Relaxed structures from a DFT study of Ti on Hf's site next to interstitial H in HfO2 (P21/c)

They can include metastable forms and reference structures, such as a clean host or a free molecule. Learned potentials proposed many of the starting structures, and made any amorphous part.

A periodic cell (HHf47O96Ti, charge +1), relaxed in HSE06:
145
Lattice="-4.2463 10.3485 -5.2284 4.2463 10.3485 5.2284 11.134 -5.1742 -5.2284" pbc="T T T"
Hf 7.782 7.54 -8.916
O 6.211 6.429 -7.954
O 6.698 3.915 -7.736
O 6.675 9.085 -7.709
O 8.547 1.69 -7.058
O 8.538 6.879 -7.056
O 3.397 6.87 -7.049
Hf 5.123 2.802 -6.764
Hf -0.021 7.972 -6.767
Hf 5.104 7.972 -6.741
Hf 7.341 0.208 -6.32
Hf 2.213 5.384 -6.314
Hf 7.347 5.39 -6.324
Hf 2.212 10.568 -6.316
Hf 7.333 10.566 -6.303
O 9.054 -0.895 -6.011
O 3.929 4.293 -6.027
O 9.062 4.295 -6.027
O 3.899 9.433 -5.977
O -1.189 9.476 -6.026
O 9.048 9.461 -6.02
O 10.914 6.496 -5.359
O 10.902 -3.835 -5.339
O 5.773 1.329 -5.347
O 10.871 1.332 -5.331
O 0.649 6.514 -5.335
O 5.775 6.5 -5.347
O 0.647 11.691 -5.343
O 5.761 11.68 -5.334
O 10.91 11.676 -5.349
O 6.258 3.84 -5.127
O 1.128 9.018 -5.107
O 6.228 9.021 -5.074
O 8.081 0.878 -4.436
O 2.974 6.071 -4.42
O 8.087 6.059 -4.439
O -2.164 11.226 -4.428
O 2.955 11.229 -4.432
O 8.091 11.237 -4.434
Hf 4.698 4.951 -4.165
Hf 9.773 -0.214 -4.115
Hf 9.796 4.957 -4.139
Hf -0.454 10.136 -4.144
Hf 4.656 10.133 -4.118
Hf 9.796 10.128 -4.142
Hf 9.799 15.308 -4.144
Hf 6.9 2.372 -3.703
Hf 12.02 2.379 -3.684
Hf 6.887 7.529 -3.69
Hf 12.031 7.534 -3.719
Hf 1.793 7.577 -3.732
Hf 1.768 12.729 -3.704
Hf 6.9 12.725 -3.702
Hf 12.033 12.719 -3.706
O 8.597 -1.697 -3.384
O 3.482 3.485 -3.408
O 8.613 3.465 -3.411
O -1.617 8.633 -3.408
O 8.592 8.654 -3.4
O -1.636 13.83 -3.422
O 3.478 13.816 -3.404
O 8.614 13.823 -3.41
O 3.51 8.643 -3.292
O 5.323 1.265 -2.728
O 10.451 1.254 -2.717
O 0.308 6.435 -2.689
O 5.3 6.424 -2.73
O 10.455 6.43 -2.741
O 0.21 11.591 -2.725
O 5.342 11.592 -2.722
O 10.466 11.603 -2.734
O 5.321 16.777 -2.731
O 5.798 -1.254 -2.498
O 0.654 3.903 -2.484
O 5.807 3.918 -2.51
O 10.924 3.915 -2.495
O 0.714 9.067 -2.489
O 10.933 9.083 -2.507
O 0.68 14.263 -2.5
O 5.797 14.264 -2.494
O 5.761 9.064 -2.42
H 3.36 6.116 -2.016
O 2.514 1.724 -1.808
O 7.651 1.691 -1.825
O 12.775 1.7 -1.817
O 2.708 6.8 -1.808
O 7.648 6.877 -1.827
O 12.775 6.856 -1.846
O 2.538 12.021 -1.833
O 7.655 12.064 -1.821
O 2.516 17.228 -1.831
Hf -0.92 2.78 -1.532
Hf 4.235 2.809 -1.535
Hf 9.347 2.807 -1.518
Hf -0.896 7.979 -1.522
Hf 9.359 7.979 -1.532
Ti 4.31 8.152 -1.478
Hf 4.234 13.149 -1.525
Hf -0.89 13.159 -1.528
Hf 1.337 0.216 -1.083
Hf 6.433 5.42 -1.101
Hf 11.578 5.383 -1.085
Hf 1.332 10.558 -1.1
Hf 6.479 10.585 -1.072
Hf 1.341 15.738 -1.092
Hf 1.243 5.322 -1.026
O 3.042 4.343 -0.832
O 8.152 4.296 -0.797
O 13.297 4.289 -0.791
O 3.091 9.355 -0.817
O 8.176 9.471 -0.791
O 3.051 14.636 -0.784
O 4.868 6.624 -0.179
O 10.008 6.503 -0.118
O 4.887 11.685 -0.109
O 10.479 3.848 0.118
O 0.236 3.854 0.128
O 5.337 3.874 0.109
O 0.246 9.015 0.114
O 10.494 9.016 0.113
O 5.367 9.053 0.103
O 0.236 14.187 0.111
O 5.367 14.2 0.128
O 0.242 19.368 0.11
O 2.056 6.06 0.787
O 7.173 6.051 0.787
O 12.339 6.069 0.783
O 2.101 11.209 0.757
O 7.21 11.238 0.803
O 2.101 16.41 0.791
Hf 3.779 4.981 1.08
Hf 8.899 4.962 1.079
Hf 3.809 10.129 1.105
Hf 8.927 10.133 1.088
Hf 3.799 15.308 1.091
Hf 11.139 7.541 1.528
Hf 6.012 7.557 1.509
Hf 6.022 12.725 1.534
O 7.73 8.643 1.812
O 2.601 8.651 1.826
O 2.605 13.81 1.812
O 4.448 6.431 2.478
O 4.45 11.593 2.502
O 4.927 9.091 2.725
Hf 3.35 7.976 3.703

A periodic cell (HHf47O96Ti, net moment 1 μB), relaxed in HSE06:
145
Lattice="-4.2463 10.3485 -5.2284 4.2463 10.3485 5.2284 11.134 -5.1742 -5.2284" pbc="T T T"
Hf 7.789 7.543 -8.923
O 6.21 6.429 -7.953
O 6.689 3.915 -7.728
O 6.686 9.089 -7.736
O 8.536 1.696 -7.053
O 8.532 6.883 -7.052
O 3.39 6.885 -7.024
Hf 5.107 2.806 -6.751
Hf -0.023 7.974 -6.772
Hf 5.113 7.974 -6.75
Hf 7.339 0.21 -6.316
Hf 2.211 5.384 -6.303
Hf 7.339 5.39 -6.312
Hf 2.218 10.568 -6.315
Hf 7.334 10.558 -6.309
O 9.058 -0.888 -6.02
O 3.931 4.311 -6.015
O 9.057 4.291 -6.03
O -1.193 9.477 -6.032
O 3.922 9.461 -6.011
O 9.06 9.473 -6.035
O 10.897 -3.839 -5.341
O 5.773 1.334 -5.344
O 10.876 1.324 -5.34
O 0.648 6.516 -5.344
O 5.766 6.503 -5.341
O 10.902 6.502 -5.35
O 0.642 11.681 -5.348
O 5.767 11.68 -5.336
O 10.904 11.68 -5.342
O 6.247 3.846 -5.113
O 1.123 9.02 -5.112
O 6.246 9.014 -5.131
O 8.081 0.876 -4.429
O 2.937 6.04 -4.358
O 8.091 6.049 -4.439
O -2.174 11.216 -4.431
O 2.951 11.214 -4.42
O 8.085 11.221 -4.426
Hf 9.783 -0.216 -4.132
Hf 4.681 4.966 -4.124
Hf 9.799 4.958 -4.145
Hf -0.458 10.141 -4.145
Hf 4.677 10.12 -4.125
Hf 9.802 10.13 -4.145
Hf 9.8 15.307 -4.139
Hf 6.897 2.378 -3.701
Hf 12.01 2.367 -3.675
Hf 12.025 7.541 -3.712
Hf 1.784 7.59 -3.732
Hf 6.898 7.551 -3.696
Hf 1.772 12.725 -3.708
Hf 6.899 12.717 -3.696
Hf 12.026 12.718 -3.703
O 8.608 -1.709 -3.4
O 3.494 3.451 -3.419
O 8.617 3.462 -3.411
O -1.627 8.632 -3.414
O 3.534 8.605 -3.377
O 8.636 8.628 -3.423
O -1.625 13.809 -3.438
O 3.488 13.814 -3.413
O 8.614 13.817 -3.406
O 10.444 1.249 -2.718
O 5.326 1.263 -2.728
O 0.265 6.419 -2.718
O 5.345 6.437 -2.73
O 10.46 6.425 -2.734
O 0.206 11.603 -2.735
O 5.322 11.611 -2.726
O 10.458 11.604 -2.729
O 5.328 16.779 -2.728
O 5.803 -1.252 -2.497
O 0.665 3.9 -2.495
O 5.803 3.924 -2.5
O 10.926 3.914 -2.492
O 0.692 9.084 -2.499
O 5.871 9.111 -2.54
O 10.943 9.091 -2.503
O 0.683 14.273 -2.506
O 5.805 14.273 -2.49
O 2.508 1.724 -1.804
O 7.643 1.709 -1.815
O 12.764 1.711 -1.802
O 7.66 6.885 -1.821
O 12.769 6.871 -1.828
O 2.522 12.06 -1.821
O 7.641 12.066 -1.811
O 2.515 17.232 -1.828
O 2.464 7.049 -1.658
Ti 4.371 8.024 -1.574
Hf -0.909 2.78 -1.539
Hf 4.232 2.808 -1.534
Hf 9.349 2.808 -1.516
Hf -0.901 7.975 -1.528
Hf 9.364 7.977 -1.532
Hf 4.238 13.149 -1.527
Hf -0.886 13.155 -1.538
H 2.218 7.853 -1.153
Hf 1.328 0.212 -1.095
Hf 1.277 5.324 -1.052
Hf 6.44 5.423 -1.09
Hf 11.583 5.385 -1.082
Hf 6.454 10.549 -1.094
Hf 1.358 10.567 -1.085
Hf 1.339 15.74 -1.092
O 8.164 4.299 -0.796
O 13.301 4.296 -0.789
O 3.054 4.358 -0.848
O 3.026 9.404 -0.788
O 8.192 9.482 -0.806
O 3.056 14.65 -0.796
O 4.894 6.537 -0.113
O 10.019 6.506 -0.115
O 4.885 11.678 -0.119
O 0.243 3.848 0.109
O 5.347 3.848 0.106
O 10.488 3.845 0.12
O 0.241 9.001 0.113
O 5.391 9.033 0.098
O 10.499 9.016 0.117
O 0.241 14.19 0.107
O 5.366 14.192 0.123
O 0.24 19.367 0.112
O 2.045 6.034 0.813
O 7.208 6.059 0.793
O 12.335 6.058 0.801
O 2.089 11.226 0.786
O 7.205 11.221 0.801
O 2.09 16.406 0.795
Hf 3.797 4.992 1.07
Hf 8.911 4.962 1.083
Hf 3.794 10.1 1.059
Hf 8.92 10.135 1.083
Hf 3.798 15.308 1.087
Hf 11.141 7.544 1.533
Hf 6.008 7.553 1.501
Hf 6.021 12.707 1.524
O 2.593 8.634 1.829
O 7.74 8.635 1.805
O 2.606 13.813 1.811
O 4.44 6.433 2.497
O 4.448 11.589 2.495
O 4.922 9.084 2.719
Hf 3.35 7.976 3.701

A periodic cell (HHf47O96Ti, charge -2, net moment 1 μB), relaxed in HSE06:
145
Lattice="-4.2463 10.3485 -5.2284 4.2463 10.3485 5.2284 11.134 -5.1742 -5.2284" pbc="T T T"
Hf 7.794 7.547 -8.939
O 6.215 6.426 -7.971
O 6.675 3.913 -7.723
O 6.687 9.084 -7.722
O 3.406 6.862 -7.076
O 8.534 1.704 -7.037
O 8.524 6.881 -7.039
Hf 5.099 2.794 -6.757
Hf -0.015 7.973 -6.758
Hf 5.111 7.974 -6.758
Hf 7.349 0.218 -6.305
Hf 2.216 5.389 -6.334
Hf 7.341 5.388 -6.314
Hf 2.211 10.564 -6.314
Hf 7.347 10.584 -6.336
O 9.017 -0.919 -6.007
O 3.917 4.272 -6.028
O 9.03 4.284 -6.019
O -1.205 9.453 -6.015
O 3.923 9.463 -6.027
O 9.067 9.476 -6.038
O 10.902 -3.854 -5.354
O 5.76 6.507 -5.359
O 5.757 1.336 -5.348
O 10.678 1.256 -5.294
O 0.649 6.5 -5.342
O 10.906 6.527 -5.336
O 0.636 11.674 -5.34
O 5.776 11.685 -5.342
O 10.906 11.683 -5.338
O 6.231 3.848 -5.102
O 1.119 9.016 -5.117
O 6.243 9.023 -5.119
O 2.996 6.084 -4.526
O 8.031 0.841 -4.399
O 8.071 6.076 -4.442
O -2.171 11.205 -4.43
O 2.964 11.241 -4.441
O 8.096 11.235 -4.448
Hf 9.794 -0.224 -4.123
Hf 4.671 4.969 -4.133
Hf 9.769 4.979 -4.126
Hf -0.446 10.118 -4.13
Hf 4.676 10.122 -4.128
Hf 9.806 10.136 -4.145
Hf 9.805 15.305 -4.147
Hf 12.036 2.366 -3.816
Hf 6.887 2.369 -3.691
Hf 1.834 7.536 -3.693
Hf 12.044 7.544 -3.704
Hf 6.879 7.564 -3.689
Hf 1.774 12.713 -3.701
Hf 6.897 12.712 -3.704
Hf 12.043 12.726 -3.681
O 8.599 -1.731 -3.4
O 3.474 3.488 -3.392
O 8.595 3.468 -3.407
O -1.626 8.642 -3.379
O 3.471 8.685 -3.418
O 8.617 8.655 -3.409
O -1.593 13.742 -3.415
O 3.481 13.827 -3.404
O 8.61 13.815 -3.418
O 5.386 6.409 -2.753
O 5.32 1.251 -2.724
O 10.448 1.256 -2.717
O 10.463 6.447 -2.731
O 0.24 6.473 -2.704
O 0.216 11.591 -2.724
O 5.32 11.607 -2.731
O 10.459 11.606 -2.732
O 5.326 16.774 -2.738
O 5.805 -1.262 -2.498
O 5.792 3.91 -2.482
O 10.92 3.928 -2.504
O 0.675 3.961 -2.486
O 0.705 9.09 -2.492
O 5.8 9.089 -2.509
O 10.938 9.098 -2.499
O 0.691 14.268 -2.487
O 5.803 14.257 -2.508
O 2.769 6.68 -2.009
O 2.519 1.701 -1.813
O 7.642 1.708 -1.813
O 12.764 1.726 -1.828
O 7.67 6.883 -1.82
O 12.789 6.875 -1.831
O 7.643 12.038 -1.834
O 2.523 12.067 -1.815
O 2.526 17.222 -1.828
Ti 4.201 7.955 -1.608
Hf -0.869 2.828 -1.522
Hf 4.219 2.82 -1.509
Hf 9.368 2.805 -1.536
Hf -0.839 7.965 -1.483
Hf 9.363 7.986 -1.531
Hf -0.887 13.14 -1.521
Hf 4.235 13.157 -1.523
Hf 1.328 0.207 -1.092
Hf 6.432 5.427 -1.091
Hf 11.595 5.391 -1.104
Hf 1.371 10.542 -1.081
Hf 6.43 10.531 -1.089
Hf 1.344 15.745 -1.077
Hf 1.388 5.539 -1.02
O 3.045 4.284 -0.756
O 8.167 4.298 -0.8
O 13.309 4.298 -0.808
O 3.087 9.467 -0.822
O 8.174 9.476 -0.798
O 3.057 14.647 -0.777
H 1.381 7.461 -0.541
O 4.881 6.485 -0.085
O 10.025 6.503 -0.126
O 4.891 11.693 -0.12
O 0.219 3.823 0.125
O 5.382 3.83 0.123
O 10.493 3.844 0.11
O 5.419 9.048 0.142
O 10.475 9.014 0.115
O 0.157 9.108 0.144
O 0.249 14.205 0.123
O 5.371 14.2 0.12
O 0.239 19.363 0.123
O 12.336 6.049 0.783
O 7.224 6.079 0.783
O 2.097 11.226 0.791
O 7.211 11.25 0.793
O 2.099 16.417 0.804
O 2.011 5.882 0.944
Hf 3.81 10.099 1.05
Hf 3.813 4.947 1.101
Hf 8.911 4.956 1.066
Hf 8.907 10.136 1.086
Hf 3.819 15.322 1.11
Hf 5.998 7.549 1.501
Hf 11.144 7.54 1.518
Hf 6.016 12.728 1.537
O 2.616 8.613 1.782
O 7.732 8.646 1.823
O 2.614 13.832 1.821
O 4.449 6.428 2.515
O 4.458 11.604 2.491
O 4.914 9.083 2.733
Hf 3.336 7.962 3.689

A periodic cell (HHf47O96Ti, charge +1), relaxed in DD-r2SCAN (22% exact exchange):
145
Lattice="-4.2408 10.328 -5.2028 4.2408 10.328 5.2028 11.0645 -5.164 -5.2028" pbc="T T T"
Hf 7.717 7.531 -8.871
O 6.151 6.417 -7.908
O 6.649 3.912 -7.701
O 6.627 9.072 -7.676
O 8.469 1.71 -7.003
O 3.345 6.88 -6.995
O 8.462 6.888 -7.002
Hf 5.08 2.796 -6.729
Hf -0.039 7.956 -6.732
Hf 5.062 7.955 -6.708
Hf 7.285 0.207 -6.288
Hf 2.183 5.373 -6.283
Hf 7.291 5.379 -6.291
Hf 2.181 10.547 -6.285
Hf 7.278 10.543 -6.271
O 9.007 -0.869 -5.999
O 3.907 4.308 -6.013
O 9.015 4.31 -6.015
O 3.878 9.438 -5.966
O -1.187 9.48 -6.013
O 9.001 9.465 -6.007
O 10.827 -3.824 -5.306
O 5.722 1.332 -5.314
O 10.797 1.333 -5.3
O 0.624 6.504 -5.303
O 5.725 6.492 -5.313
O 10.839 6.487 -5.326
O 0.621 11.672 -5.311
O 5.711 11.661 -5.302
O 10.834 11.657 -5.316
O 6.218 3.834 -5.105
O 1.114 9 -5.087
O 6.19 9.004 -5.055
O 8.013 0.859 -4.394
O 2.932 6.042 -4.379
O 8.02 6.03 -4.397
O -2.181 11.185 -4.387
O 2.914 11.19 -4.393
O 8.024 11.197 -4.392
Hf 9.715 -0.208 -4.093
Hf 4.663 4.949 -4.141
Hf 9.738 4.953 -4.118
Hf -0.462 10.121 -4.122
Hf 4.624 10.12 -4.098
Hf 9.738 10.114 -4.12
Hf 9.741 15.283 -4.121
Hf 6.853 2.374 -3.684
Hf 11.949 2.379 -3.664
Hf 6.841 7.522 -3.67
Hf 11.961 7.525 -3.699
Hf 1.773 7.567 -3.712
Hf 1.747 12.709 -3.686
Hf 6.854 12.706 -3.683
Hf 11.962 12.699 -3.687
O 8.56 -1.712 -3.385
O 8.576 3.441 -3.411
O 3.469 3.458 -3.409
O -1.604 8.598 -3.409
O 8.555 8.62 -3.4
O -1.624 13.786 -3.423
O 3.465 13.771 -3.404
O 8.577 13.778 -3.409
O 3.495 8.613 -3.293
O 5.282 1.264 -2.709
O 10.385 1.252 -2.698
O 0.29 6.423 -2.671
O 5.255 6.421 -2.705
O 10.39 6.418 -2.721
O 0.195 11.568 -2.706
O 5.302 11.571 -2.703
O 10.4 11.581 -2.714
O 5.28 16.744 -2.711
O 5.769 -1.246 -2.49
O 0.651 3.901 -2.475
O 5.777 3.919 -2.501
O 10.87 3.912 -2.486
O 0.71 9.052 -2.48
O 10.88 9.07 -2.499
O 0.677 14.239 -2.492
O 5.767 14.241 -2.486
O 5.736 9.051 -2.417
H 3.32 6.114 -1.983
O 2.481 1.745 -1.779
O 7.593 1.712 -1.797
O 12.693 1.719 -1.788
O 2.678 6.805 -1.784
O 7.591 6.886 -1.798
O 12.693 6.865 -1.817
O 2.508 12.017 -1.806
O 7.597 12.065 -1.791
O 2.485 17.216 -1.802
Hf -0.917 2.774 -1.522
Hf 4.21 2.804 -1.526
Hf 9.299 2.801 -1.51
Hf -0.895 7.963 -1.513
Hf 9.311 7.962 -1.523
Ti 4.292 8.129 -1.476
Hf -0.888 13.131 -1.52
Hf 4.211 13.122 -1.516
Hf 1.326 0.215 -1.077
Hf 6.398 5.408 -1.093
Hf 11.517 5.372 -1.078
Hf 1.323 10.534 -1.092
Hf 6.443 10.564 -1.067
Hf 1.329 15.705 -1.085
Hf 1.233 5.313 -1.022
O 8.123 4.31 -0.809
O 13.243 4.303 -0.802
O 3.039 4.358 -0.846
O 3.083 9.351 -0.826
O 8.149 9.475 -0.804
O 3.048 14.628 -0.797
O 4.835 6.611 -0.169
O 9.952 6.495 -0.111
O 4.856 11.663 -0.104
O 0.24 3.844 0.124
O 10.434 3.841 0.114
O 5.317 3.865 0.104
O 0.251 8.997 0.11
O 5.348 9.031 0.095
O 10.449 8.998 0.108
O 0.242 14.159 0.107
O 5.348 14.17 0.123
O 0.248 19.33 0.106
O 2.036 6.031 0.801
O 7.125 6.021 0.804
O 12.267 6.039 0.799
O 2.082 11.171 0.771
O 7.162 11.197 0.818
O 2.078 16.359 0.808
Hf 3.767 4.978 1.075
Hf 8.861 4.957 1.076
Hf 3.795 10.111 1.099
Hf 8.888 10.119 1.084
Hf 3.786 15.283 1.087
Hf 5.986 7.547 1.504
Hf 11.087 7.532 1.521
Hf 5.995 12.705 1.527
O 2.607 8.618 1.804
O 7.712 8.607 1.786
O 2.612 13.765 1.787
O 4.427 6.419 2.474
O 4.429 11.57 2.496
O 4.918 9.077 2.707
Hf 3.346 7.959 3.687

A periodic cell (HHf47O96Ti, net moment 1 μB), relaxed in DD-r2SCAN (22% exact exchange):
145
Lattice="-4.2408 10.328 -5.2028 4.2408 10.328 5.2028 11.0645 -5.164 -5.2028" pbc="T T T"
Hf 7.723 7.532 -8.88
O 6.151 6.414 -7.909
O 6.641 3.91 -7.694
O 6.638 9.073 -7.703
O 8.459 1.714 -6.999
O 3.339 6.892 -6.971
O 8.456 6.89 -7
Hf 5.065 2.798 -6.717
Hf -0.041 7.955 -6.737
Hf 5.071 7.956 -6.716
Hf 7.283 0.207 -6.285
Hf 2.181 5.371 -6.273
Hf 7.284 5.377 -6.282
Hf 2.187 10.544 -6.284
Hf 7.279 10.534 -6.278
O 9.01 -0.865 -6.008
O 3.908 4.323 -6.002
O 9.011 4.304 -6.018
O -1.19 9.48 -6.021
O 3.9 9.464 -5.999
O 9.012 9.474 -6.022
O 10.822 -3.83 -5.31
O 5.724 1.334 -5.312
O 10.804 1.324 -5.309
O 0.624 6.505 -5.312
O 5.717 6.492 -5.31
O 10.826 6.492 -5.318
O 0.617 11.66 -5.315
O 5.717 11.659 -5.304
O 10.828 11.659 -5.31
O 6.209 3.837 -5.092
O 1.108 9 -5.092
O 6.207 8.994 -5.109
O 8.014 0.855 -4.388
O 8.025 6.017 -4.399
O -2.19 11.174 -4.39
O 2.909 11.172 -4.38
O 8.018 11.18 -4.386
O 2.897 6.009 -4.319
Hf 9.726 -0.213 -4.111
Hf 4.647 4.96 -4.102
Hf 9.742 4.952 -4.124
Hf -0.466 10.125 -4.123
Hf 4.643 10.104 -4.104
Hf 9.744 10.114 -4.123
Hf 9.742 15.28 -4.117
Hf 6.851 2.377 -3.682
Hf 11.939 2.365 -3.656
Hf 6.853 7.54 -3.678
Hf 11.954 7.531 -3.693
Hf 1.764 7.577 -3.714
Hf 1.751 12.704 -3.69
Hf 6.853 12.696 -3.678
Hf 11.955 12.697 -3.685
O 8.571 -1.726 -3.401
O 3.482 3.424 -3.42
O 8.58 3.436 -3.412
O -1.614 8.595 -3.415
O 3.518 8.57 -3.377
O 8.598 8.592 -3.423
O -1.613 13.764 -3.439
O 3.476 13.766 -3.414
O 8.577 13.77 -3.407
O 10.379 1.245 -2.699
O 5.286 1.259 -2.709
O 0.249 6.407 -2.699
O 5.306 6.421 -2.713
O 10.395 6.411 -2.714
O 0.191 11.578 -2.716
O 5.282 11.587 -2.707
O 10.392 11.58 -2.709
O 5.288 16.744 -2.709
O 5.775 -1.247 -2.49
O 0.662 3.896 -2.488
O 5.774 3.918 -2.492
O 10.872 3.909 -2.485
O 0.689 9.068 -2.491
O 5.838 9.097 -2.53
O 10.889 9.076 -2.495
O 0.678 14.247 -2.499
O 5.776 14.247 -2.484
O 2.476 1.742 -1.776
O 7.586 1.726 -1.787
O 12.682 1.727 -1.775
O 7.603 6.892 -1.793
O 12.687 6.879 -1.8
O 2.49 12.058 -1.793
O 7.584 12.064 -1.783
O 2.483 17.22 -1.799
O 2.439 7.044 -1.638
Ti 4.345 8.003 -1.565
Hf -0.906 2.772 -1.53
Hf 4.208 2.8 -1.525
Hf 9.301 2.8 -1.507
Hf -0.899 7.956 -1.52
Hf 9.316 7.959 -1.523
Hf -0.885 13.126 -1.53
Hf 4.215 13.121 -1.519
Hf 1.317 0.208 -1.089
Hf 1.269 5.311 -1.05
Hf 6.404 5.408 -1.084
Hf 11.522 5.372 -1.077
H 2.187 7.84 -1.137
Hf 1.347 10.545 -1.079
Hf 6.419 10.526 -1.088
Hf 1.328 15.706 -1.087
O 3.051 4.371 -0.862
O 8.137 4.312 -0.81
O 13.247 4.308 -0.803
O 3.024 9.409 -0.8
O 8.165 9.484 -0.82
O 3.054 14.642 -0.81
O 4.863 6.527 -0.107
O 9.963 6.495 -0.108
O 4.855 11.658 -0.113
O 0.248 3.838 0.104
O 5.328 3.839 0.101
O 10.444 3.835 0.115
O 0.249 8.981 0.107
O 5.372 9.014 0.094
O 10.455 8.996 0.111
O 0.247 14.161 0.102
O 5.346 14.162 0.117
O 0.246 19.327 0.107
O 2.026 6.005 0.824
O 7.159 6.026 0.809
O 12.263 6.026 0.815
O 2.067 11.186 0.801
O 7.158 11.179 0.817
O 2.067 16.354 0.81
Hf 3.784 4.986 1.066
Hf 8.872 4.956 1.079
Hf 3.781 10.085 1.054
Hf 8.882 10.118 1.079
Hf 3.785 15.282 1.083
Hf 5.982 7.542 1.495
Hf 11.089 7.533 1.526
Hf 5.994 12.686 1.517
O 2.599 8.597 1.803
O 7.723 8.598 1.779
O 2.613 13.767 1.786
O 4.42 6.419 2.491
O 4.427 11.565 2.488
O 4.912 9.069 2.702
Hf 3.346 7.957 3.684

A periodic cell (HHf47O96Ti, charge -2, net moment 1 μB), relaxed in DD-r2SCAN (22% exact exchange):
145
Lattice="-4.2408 10.328 -5.2028 4.2408 10.328 5.2028 11.0645 -5.164 -5.2028" pbc="T T T"
Hf 7.727 7.537 -8.894
O 6.153 6.414 -7.924
O 6.623 3.909 -7.689
O 6.637 9.069 -7.689
O 8.451 1.723 -6.984
O 3.353 6.872 -7.025
O 8.444 6.89 -6.984
Hf 5.054 2.787 -6.722
Hf -0.035 7.956 -6.723
Hf 5.066 7.958 -6.725
Hf 7.288 0.215 -6.272
Hf 2.183 5.377 -6.305
Hf 7.278 5.378 -6.282
Hf 2.178 10.542 -6.282
Hf 7.29 10.56 -6.305
O 8.968 -0.894 -5.995
O 3.892 4.285 -6.017
O 8.974 4.298 -6.007
O -1.205 9.456 -6.002
O 3.898 9.466 -6.016
O 9.019 9.478 -6.025
O 10.825 -3.842 -5.32
O 5.705 1.338 -5.313
O 10.613 1.267 -5.267
O 0.62 6.491 -5.309
O 5.706 6.5 -5.325
O 10.828 6.515 -5.301
O 0.608 11.654 -5.306
O 5.723 11.665 -5.31
O 10.83 11.662 -5.303
O 6.188 3.841 -5.079
O 1.102 8.999 -5.096
O 6.203 9.005 -5.099
O 2.955 6.057 -4.495
O 7.966 0.824 -4.36
O 8.002 6.045 -4.401
O -2.19 11.163 -4.388
O 2.922 11.203 -4.402
O 8.026 11.191 -4.406
Hf 9.734 -0.218 -4.103
Hf 4.634 4.966 -4.11
Hf 9.711 4.974 -4.106
Hf -0.456 10.102 -4.108
Hf 4.641 10.107 -4.107
Hf 9.745 10.118 -4.122
Hf 9.743 15.28 -4.125
Hf 11.967 2.366 -3.791
Hf 6.839 2.37 -3.671
Hf 1.81 7.523 -3.676
Hf 11.972 7.533 -3.683
Hf 6.831 7.553 -3.669
Hf 1.751 12.692 -3.679
Hf 6.849 12.69 -3.686
Hf 11.965 12.704 -3.663
O 8.561 -1.744 -3.403
O 8.555 3.444 -3.407
O 3.456 3.469 -3.386
O -1.621 8.607 -3.381
O 8.577 8.617 -3.408
O 3.455 8.651 -3.42
O -1.578 13.687 -3.413
O 3.465 13.781 -3.401
O 8.57 13.768 -3.419
O 5.277 1.249 -2.703
O 10.38 1.251 -2.697
O 5.346 6.397 -2.732
O 10.396 6.433 -2.71
O 0.224 6.461 -2.679
O 0.199 11.562 -2.701
O 5.277 11.583 -2.71
O 10.389 11.581 -2.711
O 5.283 16.74 -2.718
O 5.773 -1.256 -2.49
O 5.76 3.905 -2.472
O 10.865 3.923 -2.497
O 0.671 3.958 -2.475
O 0.697 9.068 -2.48
O 5.77 9.075 -2.499
O 10.881 9.083 -2.49
O 0.684 14.242 -2.475
O 5.771 14.231 -2.5
O 2.747 6.666 -2
O 2.486 1.718 -1.785
O 7.584 1.726 -1.786
O 12.68 1.747 -1.792
O 7.612 6.89 -1.791
O 12.706 6.884 -1.801
O 7.584 12.035 -1.807
O 2.489 12.062 -1.785
O 2.493 17.209 -1.798
Ti 4.179 7.933 -1.598
Hf -0.868 2.821 -1.512
Hf 4.194 2.812 -1.497
Hf 9.319 2.797 -1.528
Hf -0.855 7.952 -1.478
Hf 9.312 7.967 -1.52
Hf -0.888 13.109 -1.51
Hf 4.208 13.128 -1.512
Hf 1.315 0.205 -1.085
Hf 6.393 5.413 -1.082
Hf 11.531 5.378 -1.097
Hf 1.357 10.515 -1.073
Hf 6.393 10.51 -1.082
Hf 1.332 15.711 -1.068
Hf 1.38 5.527 -1.004
O 3.034 4.289 -0.756
O 8.136 4.308 -0.811
O 13.255 4.313 -0.82
O 3.079 9.465 -0.831
O 8.143 9.479 -0.809
O 3.052 14.639 -0.787
H 1.424 7.438 -0.486
O 4.846 6.473 -0.078
O 9.967 6.494 -0.118
O 4.858 11.673 -0.111
O 0.223 3.818 0.12
O 5.36 3.821 0.121
O 10.447 3.836 0.105
O 5.395 9.026 0.136
O 10.429 8.997 0.111
O 0.156 9.086 0.135
O 0.252 14.174 0.121
O 5.35 14.172 0.117
O 0.241 19.323 0.119
O 7.174 6.047 0.8
O 12.261 6.018 0.799
O 2.072 11.183 0.808
O 7.163 11.212 0.808
O 2.075 16.366 0.822
O 1.981 5.839 0.977
Hf 3.794 10.083 1.048
Hf 3.794 4.939 1.104
Hf 8.87 4.95 1.064
Hf 8.866 10.121 1.083
Hf 3.805 15.298 1.11
Hf 5.969 7.537 1.495
Hf 11.09 7.531 1.511
Hf 5.986 12.709 1.532
O 2.623 8.579 1.764
O 7.71 8.611 1.798
O 2.621 13.785 1.796
O 4.427 6.414 2.512
O 4.435 11.581 2.486
O 4.905 9.068 2.717
Hf 3.331 7.946 3.676
